Relaxed structures: Rh(111) on ZnGa2O4(001) (spinel structure)

The metal film is strained to fit the substrate, and the learned potential PET-MAD placed it. DFT then relaxed the substrate's upper half and the film's two nearest planes, with the rest of the film rigid.

The substrate's slab alone (32 Ga, 64 O and 16 Zn atoms), relaxed in r2SCAN+rVV10:
112
Lattice="0 11.7472 0 -11.7472 0 0 0 0 26.8167" pbc="T T F"
Zn -2.971 1.386 5.5
O -8.822 5.505 5.52
Zn -8.845 7.26 5.5
O -2.948 11.378 5.52
O -5.825 3.109 5.816
O -0.064 3.116 5.792
O -11.687 5.662 5.837
O -5.949 5.655 5.812
O -11.698 8.982 5.816
O -5.938 8.989 5.792
O -5.813 11.536 5.837
O -0.075 11.529 5.812
O -8.811 3.104 6.032
O -2.947 3.091 5.965
Ga -10.335 4.307 5.982
Ga -7.298 4.307 5.978
Ga -4.499 4.455 6.044
Ga -1.386 4.456 6.042
O -2.939 5.584 6.001
O -8.821 8.965 5.965
O -2.938 8.977 6.032
Ga -4.461 10.181 5.982
Ga -1.425 10.181 5.978
Ga -10.373 10.328 6.044
Ga -7.26 10.33 6.042
O -8.812 11.458 6.001
Zn -5.89 1.45 6.826
Zn -0.024 1.449 6.78
Zn -5.898 7.323 6.78
Zn -0.017 7.323 6.826
Ga -8.805 2.901 7.93
O -10.123 4.416 7.949
Ga -2.933 5.865 7.937
Ga -2.932 8.774 7.93
O -4.25 10.29 7.949
Ga -8.807 11.738 7.937
O -10.163 1.445 7.998
O -7.507 4.427 7.955
O -4.261 4.379 7.982
O -1.622 4.367 7.987
O -4.289 7.319 7.998
O -7.495 10.241 7.987
O -10.135 10.252 7.982
O -1.633 10.301 7.955
O -7.484 1.445 8.068
O -4.246 1.422 8.074
O -1.64 1.423 8.084
Ga -2.947 2.925 8.084
O -10.119 7.296 8.074
O -7.513 7.297 8.084
O -1.61 7.319 8.068
Ga -8.82 8.798 8.084
Ga -8.821 5.813 8.22
Ga -2.947 11.687 8.22
Zn -5.874 4.405 9.057
Zn 0 4.405 9.057
Zn -5.874 10.279 9.057
Zn 0 10.279 9.057
Ga -10.323 1.458 9.933
Ga -4.45 7.332 9.935
O -8.833 0.161 10.04
Ga -7.334 1.459 9.997
O -8.832 2.764 10.029
O -2.952 2.796 10.041
O -2.959 6.035 10.041
Ga -1.46 7.333 9.997
O -2.958 8.637 10.03
O -8.825 8.671 10.041
O -5.895 0.148 10.137
O -2.952 0.116 10.111
O -11.744 0.152 10.136
O -11.732 2.777 10.131
O -5.907 2.78 10.133
O -8.825 5.989 10.111
O -5.87 6.025 10.136
O -0.021 6.022 10.137
O -5.858 8.651 10.131
O -0.032 8.654 10.133
Ga -4.402 1.473 10.174
Ga -1.498 1.473 10.169
Ga -10.275 7.346 10.175
Ga -7.371 7.347 10.171
Zn -8.823 4.381 11.326
Zn -2.95 4.387 11.28
Zn -8.823 10.262 11.28
Zn -2.949 10.255 11.326
O -4.646 1.468 12.098
O -1.268 1.466 12.085
Ga -5.806 3.005 12.086
Ga -0.089 2.998 12.088
Ga -11.679 5.794 12.082
Ga -5.964 5.802 12.085
O -10.518 7.343 12.098
O -7.143 7.342 12.084
Ga -11.678 8.882 12.085
Ga -5.963 8.871 12.088
Ga -5.807 11.667 12.082
Ga -0.092 11.679 12.086
O -10.567 1.459 12.315
O -7.11 1.457 12.254
O -10.489 4.334 12.305
O -7.154 4.336 12.303
O -4.608 4.464 12.281
O -1.287 4.459 12.279
O -4.693 7.331 12.313
O -1.235 7.33 12.253
O -4.617 10.206 12.304
O -1.281 10.21 12.303
O -10.482 10.341 12.281
O -7.162 10.334 12.28
Zn -8.837 1.42 12.584
Zn -2.96 7.297 12.58

The substrate's slab alone (32 Ga, 64 O and 16 Zn atoms), relaxed in r2SCAN+rVV10:
112
Lattice="0 11.7472 0 -11.7472 0 0 0 0 26.8167" pbc="T T F"
Zn -2.971 1.386 5.5
O -8.822 5.505 5.52
Zn -8.845 7.26 5.5
O -2.948 11.378 5.52
O -5.825 3.109 5.816
O -0.064 3.116 5.792
O -11.687 5.662 5.837
O -5.949 5.655 5.812
O -11.698 8.982 5.816
O -5.938 8.989 5.792
O -5.813 11.536 5.837
O -0.075 11.529 5.812
O -8.811 3.104 6.032
O -2.947 3.091 5.965
Ga -10.335 4.307 5.982
Ga -7.298 4.307 5.978
Ga -4.499 4.455 6.044
Ga -1.386 4.456 6.042
O -2.939 5.584 6.001
O -8.821 8.965 5.965
O -2.938 8.977 6.032
Ga -4.461 10.181 5.982
Ga -1.425 10.181 5.978
Ga -10.373 10.328 6.044
Ga -7.26 10.33 6.042
O -8.812 11.458 6.001
Zn -5.89 1.45 6.826
Zn -0.024 1.449 6.78
Zn -5.898 7.323 6.78
Zn -0.017 7.323 6.826
Ga -8.805 2.901 7.93
O -10.123 4.416 7.949
Ga -2.933 5.865 7.937
Ga -2.932 8.774 7.93
O -4.25 10.29 7.949
Ga -8.807 11.738 7.937
O -10.163 1.445 7.998
O -7.507 4.427 7.955
O -4.261 4.379 7.982
O -1.622 4.367 7.987
O -4.289 7.319 7.998
O -7.495 10.241 7.987
O -10.135 10.252 7.982
O -1.633 10.301 7.955
O -7.484 1.445 8.068
O -4.246 1.422 8.074
O -1.64 1.423 8.084
Ga -2.947 2.925 8.084
O -10.119 7.296 8.074
O -7.513 7.297 8.084
O -1.61 7.319 8.068
Ga -8.82 8.798 8.084
Ga -8.821 5.813 8.22
Ga -2.947 11.687 8.22
Zn -5.874 4.405 9.057
Zn 0 4.405 9.057
Zn -5.874 10.279 9.057
Zn 0 10.279 9.057
Ga -10.339 1.458 9.888
Ga -4.466 7.332 9.888
O -8.857 0.159 10.035
Ga -7.355 1.458 10.025
O -8.856 2.765 10.025
O -2.961 2.795 10.041
O -2.983 6.033 10.035
Ga -1.482 7.332 10.025
O -2.982 8.639 10.025
O -8.834 8.669 10.041
O -5.9 0.145 10.128
O -2.96 0.116 10.11
O -5.912 2.783 10.123
O -8.834 5.989 10.11
O -0.027 6.018 10.128
O -0.038 8.656 10.123
O -11.736 0.156 10.162
Ga -4.414 1.472 10.172
Ga -1.505 1.473 10.179
O -11.725 2.772 10.156
O -5.862 6.029 10.162
Ga -10.288 7.346 10.172
Ga -7.378 7.347 10.179
O -5.851 8.645 10.156
Zn -8.83 4.381 11.328
Zn -2.956 4.388 11.282
Zn -8.829 10.262 11.282
Zn -2.956 10.255 11.328
O -7.189 1.458 12.142
O -4.695 1.466 12.107
O -1.302 1.467 12.076
Ga -5.823 3.019 12.067
Ga -0.098 2.98 12.132
Ga -11.698 5.779 12.065
Ga -5.972 5.818 12.128
O -10.569 7.34 12.107
O -7.176 7.341 12.076
O -1.316 7.332 12.142
Ga -11.697 8.893 12.067
Ga -5.971 8.853 12.132
Ga -5.824 11.653 12.065
Ga -0.098 11.692 12.128
O -10.497 4.33 12.296
O -7.164 4.341 12.316
O -4.616 4.465 12.272
O -1.296 4.454 12.293
O -4.623 10.203 12.296
O -1.29 10.215 12.316
O -10.49 10.339 12.272
O -7.17 10.327 12.293
Zn -8.894 1.433 12.61
O -10.65 1.456 12.596
O -4.776 7.33 12.596
Zn -3.021 7.306 12.61

The strained film alone (92 Rh atoms), relaxed in r2SCAN+rVV10:
92
Lattice="0 11.7472 0 -11.7472 0 0 0 0 26.8167" pbc="T T F"
Rh -4.737 0.475 14.852
Rh -2.184 0.986 14.852
Rh -11.377 1.497 14.852
Rh -8.823 2.007 14.852
Rh -6.27 2.518 14.852
Rh -3.716 3.029 14.852
Rh -1.162 3.54 14.852
Rh -10.356 4.051 14.852
Rh -7.802 4.561 14.852
Rh -5.248 5.072 14.852
Rh -2.694 5.583 14.852
Rh -0.141 6.093 14.852
Rh -9.334 6.604 14.852
Rh -6.78 7.115 14.852
Rh -4.227 7.626 14.852
Rh -1.673 8.136 14.852
Rh -10.867 8.647 14.852
Rh -8.313 9.158 14.852
Rh -5.759 9.669 14.852
Rh -3.205 10.18 14.852
Rh -0.652 10.69 14.852
Rh -9.845 11.201 14.852
Rh -7.291 11.712 14.852
Rh -0.763 0.464 17.035
Rh -9.957 0.975 17.035
Rh -7.403 1.486 17.035
Rh -4.849 1.997 17.035
Rh -2.295 2.507 17.035
Rh -11.489 3.018 17.035
Rh -8.935 3.529 17.035
Rh -6.381 4.04 17.035
Rh -3.828 4.55 17.035
Rh -1.274 5.061 17.035
Rh -10.467 5.572 17.035
Rh -7.914 6.082 17.035
Rh -5.36 6.593 17.035
Rh -2.806 7.104 17.035
Rh -0.252 7.615 17.035
Rh -9.446 8.126 17.035
Rh -6.892 8.636 17.035
Rh -4.338 9.147 17.035
Rh -1.785 9.658 17.035
Rh -10.978 10.168 17.035
Rh -8.424 10.679 17.035
Rh -5.871 11.19 17.035
Rh -3.317 11.701 17.035
Rh -8.541 0.456 19.209
Rh -5.987 0.967 19.209
Rh -3.433 1.478 19.209
Rh -0.879 1.989 19.209
Rh -10.073 2.499 19.209
Rh -7.519 3.01 19.209
Rh -4.965 3.521 19.209
Rh -2.412 4.032 19.209
Rh -11.605 4.542 19.209
Rh -9.051 5.053 19.209
Rh -6.498 5.564 19.209
Rh -3.944 6.074 19.209
Rh -1.39 6.585 19.209
Rh -10.584 7.096 19.209
Rh -8.03 7.607 19.209
Rh -5.476 8.117 19.209
Rh -2.922 8.628 19.209
Rh -0.369 9.139 19.209
Rh -9.562 9.65 19.209
Rh -7.008 10.161 19.209
Rh -4.455 10.671 19.209
Rh -1.901 11.182 19.209
Rh -11.094 11.693 19.209
Rh -4.625 0.456 21.396
Rh -2.071 0.967 21.396
Rh -11.265 1.478 21.396
Rh -8.711 1.989 21.396
Rh -6.157 2.499 21.396
Rh -3.603 3.01 21.396
Rh -1.05 3.521 21.396
Rh -10.243 4.032 21.396
Rh -7.689 4.542 21.396
Rh -5.136 5.053 21.396
Rh -2.582 5.564 21.396
Rh -0.028 6.075 21.396
Rh -9.222 6.585 21.396
Rh -6.668 7.096 21.396
Rh -4.114 7.607 21.396
Rh -1.56 8.118 21.396
Rh -10.754 8.628 21.396
Rh -8.2 9.139 21.396
Rh -5.646 9.65 21.396
Rh -3.093 10.161 21.396
Rh -0.539 10.671 21.396
Rh -9.732 11.182 21.396
Rh -7.179 11.693 21.396
